Relaxed point defects in Mg2C (Fm-3m)

Each is one defect in a periodic cell, named by the atoms that it adds and removes. Nearby atoms may have rearranged, and its site needn't be the most stable one. Unless it was free, the lattice is the bulk crystal's, which may come from another functional.

One interstitial H atom (C20HMg40, charge +1), loosely relaxed in HSE06:
61
Lattice="-2.7109 5.4218 8.1328 8.1328 5.4218 2.7109 -8.1328 5.4218 -2.7109" pbc="T T T"
Mg -6.68 6.865 -1.318
C -2.714 2.716 -0.001
C -5.426 5.422 -0.023
C -2.715 8.128 -0.001
H -0.001 10.851 1.049
Mg -4.069 4.066 1.348
Mg -1.36 4.093 1.343
Mg -4.069 6.777 1.347
Mg -1.362 6.754 1.343
Mg 1.344 4.093 1.35
Mg 4.05 4.065 1.361
Mg -6.778 6.77 1.371
Mg 1.346 6.758 1.353
Mg 4.05 6.776 1.36
Mg -1.447 9.406 1.393
Mg 1.45 9.406 1.387
Mg -4.112 9.492 1.354
C -0.004 2.703 2.692
C -2.715 5.421 2.703
C 2.691 5.421 2.713
C -5.424 8.13 2.705
C -0.004 8.142 2.692
C -2.702 10.846 2.701
Mg -1.371 4.068 4.059
Mg 1.332 4.062 4.066
Mg -4.067 6.775 4.059
Mg -1.373 6.776 4.059
Mg 1.33 6.78 4.066
Mg 4.017 6.773 4.065
Mg 6.682 6.864 4.107
Mg -9.453 9.458 4.055
Mg -6.753 9.489 4.057
Mg -4.055 9.481 4.062
Mg -1.341 9.488 4.081
Mg 1.356 9.491 4.08
Mg -4.055 12.206 4.063
Mg -1.34 12.198 4.085
C -0.013 5.422 5.429
C -2.703 8.124 5.432
C 2.709 8.135 5.418
C -5.396 10.842 5.414
C 0.008 10.842 5.428
C -2.702 13.564 5.433
Mg -4.098 6.809 6.768
Mg -1.321 6.806 6.766
Mg 1.38 6.776 6.772
Mg -6.726 9.49 6.765
Mg -4.037 9.496 6.771
Mg -1.339 9.496 6.785
Mg 1.367 9.487 6.785
Mg 4.065 9.491 6.772
Mg -6.723 12.194 6.764
Mg -4.037 12.191 6.77
Mg -1.337 12.189 6.785
Mg 1.367 12.199 6.785
C -2.709 5.417 8.073
C 0.013 8.135 8.135
C -2.705 10.846 8.131
C 2.722 10.844 8.148
C 0.014 13.551 8.133
Mg 4.033 9.456 9.477

One interstitial H atom (C20HMg40, charge -1), loosely relaxed in HSE06:
61
Lattice="-2.7109 5.4218 8.1328 8.1328 5.4218 2.7109 -8.1328 5.4218 -2.7109" pbc="T T T"
Mg -6.808 6.816 -1.383
Mg -4.068 6.771 -1.349
C -2.773 2.705 0.005
C -5.421 5.429 0.002
C 0.01 5.486 0.004
C -2.707 8.126 0.017
C 0.009 10.77 0.004
Mg -1.321 4.029 1.33
Mg 1.33 4.039 1.333
Mg -4.056 4.058 1.355
Mg 4.069 4.061 1.363
Mg -6.772 6.774 1.351
Mg -4.057 6.77 1.36
Mg -1.337 6.769 1.358
Mg 1.363 6.779 1.352
Mg -4.056 9.484 1.361
Mg -1.336 9.486 1.358
Mg 1.366 9.495 1.355
C -2.698 5.403 2.708
C 2.71 5.405 2.711
C -5.411 8.127 2.715
C 0.019 8.128 2.722
C -2.698 10.851 2.708
C 0.007 2.706 2.789
Mg 6.809 6.802 4.039
Mg -1.346 4.063 4.068
Mg 1.361 4.056 4.069
Mg -4.053 6.776 4.075
Mg -1.346 6.772 4.077
Mg 1.363 6.77 4.072
Mg 4.077 6.775 4.065
Mg -9.489 9.484 4.075
Mg -6.768 9.484 4.071
Mg -4.054 9.48 4.077
Mg -1.349 9.483 4.077
Mg 1.362 9.482 4.075
Mg -4.057 12.195 4.07
Mg -1.346 12.194 4.067
C 0.006 5.431 5.436
C -2.702 8.128 5.357
C 2.721 8.128 5.426
C -5.404 10.825 5.43
C 0.005 10.825 5.435
C -2.713 13.551 5.422
Mg -4.026 6.8 6.81
Mg -1.371 6.804 6.81
Mg 1.363 6.777 6.788
Mg -4.021 9.448 6.811
Mg -6.759 9.483 6.782
Mg -1.369 9.45 6.815
Mg 1.364 9.479 6.788
Mg 4.077 9.485 6.781
Mg -4.059 12.189 6.79
Mg -1.356 12.191 6.782
Mg 1.364 12.194 6.779
H -2.702 8.126 8.135
C 0.082 8.129 8.139
C 2.727 10.851 8.14
C 0.015 13.551 8.126
Mg 4.075 9.484 9.5
Mg 1.371 12.194 9.491
